Relaxed structures from a DFT study of TiBr4 adsorbed on Si(100)-(2×1), with one Cl on each dimer atom

They can include metastable forms and reference structures, such as a clean host or a free molecule. Learned potentials proposed many of the starting structures, and made any amorphous part.

A slab (Br4Cl8H16Si56Ti), relaxed in r2SCAN+rVV10 with the first 32 atoms held:
85
Lattice="10.8715 0 0 0 10.8715 0 0 0 32" pbc="T T F"
H 0.805 0.805 5.004
H 6.24 0.804 5
H 1.913 1.913 5.004
H 7.35 1.914 5
H 3.523 3.523 5.004
H 8.958 3.522 5
H 4.63 4.63 5.004
H 10.068 4.632 5
H 0.804 6.24 5
H 6.241 6.241 5.004
H 7.348 7.348 5.004
H 1.914 7.35 5
H 3.522 8.958 5
H 8.959 8.959 5.004
H 4.632 10.068 5
H 10.066 10.066 5.004
Si 0 0 5.927
Si 5.436 0 5.927
Si 2.718 2.718 5.927
Si 8.154 2.718 5.927
Si 0 5.436 5.927
Si 5.436 5.436 5.927
Si 2.718 8.154 5.927
Si 8.154 8.154 5.927
Si 4.077 1.359 7.286
Si 9.513 1.359 7.286
Si 1.359 4.077 7.286
Si 6.795 4.077 7.286
Si 4.077 6.795 7.286
Si 9.513 6.795 7.286
Si 1.359 9.513 7.286
Si 6.795 9.513 7.286
Si 8.132 0.022 8.643
Si 5.457 2.697 8.643
Si 10.85 2.74 8.643
Si 8.176 5.414 8.642
Si 2.696 5.458 8.644
Si 0.022 8.132 8.643
Si 5.414 8.176 8.643
Si 2.74 10.85 8.642
Si 1.362 1.36 9.921
Si 4.077 4.077 9.924
Si 6.794 6.793 9.921
Si 9.513 9.512 9.921
Si 6.794 1.36 10.077
Si 9.513 4.079 10.077
Si 1.359 6.795 10.078
Si 4.075 9.513 10.077
Si 0.003 0 11.24
Si 2.718 2.718 11.247
Si 5.436 5.436 11.247
Si 8.154 8.151 11.24
Si 5.433 0.002 11.472
Si 8.152 2.721 11.472
Si 0 5.437 11.476
Si 2.717 8.154 11.476
Si 9.581 1.296 12.715
Si 4.011 1.425 12.73
Si 1.424 4.012 12.727
Si 6.729 4.143 12.73
Si 4.142 6.73 12.727
Si 9.446 6.862 12.726
Si 6.858 9.445 12.715
Si 1.292 9.58 12.726
Si 2.212 0.505 13.942
Si 0.5 2.215 13.938
Si 4.933 3.222 13.944
Si 3.221 4.933 13.941
Si 7.649 5.942 13.942
Si 5.939 7.654 13.938
Si 10.364 8.661 13.938
Si 8.653 10.373 13.919
Cl 8.118 0.036 15.834
Cl 2.705 0.01 15.879
Cl 5.428 2.726 15.881
Cl 10.865 2.71 15.871
Cl 2.722 5.432 15.875
Cl 8.144 5.449 15.879
Cl 5.444 8.161 15.871
Cl 10.857 8.169 15.875
Br 10.824 0.01 18.68
Br 8.145 8.198 18.679
Br 7.18 0.968 19.209
Ti 8.803 10.22 19.61
Br 9.066 9.956 21.899
